Relaxed crystal structures

Ni2MnSb (Fm-3m), relaxed in PBE:
{"group": "Fm-3m", "cell": {"a": 6.064}, "sites": [["Ni", "8c", 0.25, 0.25, 0.25], ["Mn", "4a", 0, 0, 0], ["Sb", "4b", 0.5, 0.5, 0.5]]}

Mn2NiPd (I4/mmm), relaxed in r2SCAN:
{"group": "I4/mmm", "cell": {"a": 3.847, "c": 7.214}, "sites": [["Mn", "4d", 0, 0.5, 0.25], ["Ni", "2a", 0, 0, 0], ["Pd", "2b", 0, 0, 0.5]]}

MgMnNi2 (Fm-3m), relaxed in PBE:
{"group": "Fm-3m", "cell": {"a": 5.927}, "sites": [["Ni", "8c", 0.25, 0.25, 0.25], ["Mn", "4a", 0, 0, 0], ["Mg", "4b", 0.5, 0.5, 0.5]]}

MnNi2Cd (Fm-3m), relaxed in r2SCAN:
{"group": "Fm-3m", "cell": {"a": 6.004}, "sites": [["Ni", "8c", 0.25, 0.25, 0.25], ["Mn", "4a", 0, 0, 0], ["Cd", "4b", 0.5, 0.5, 0.5]]}
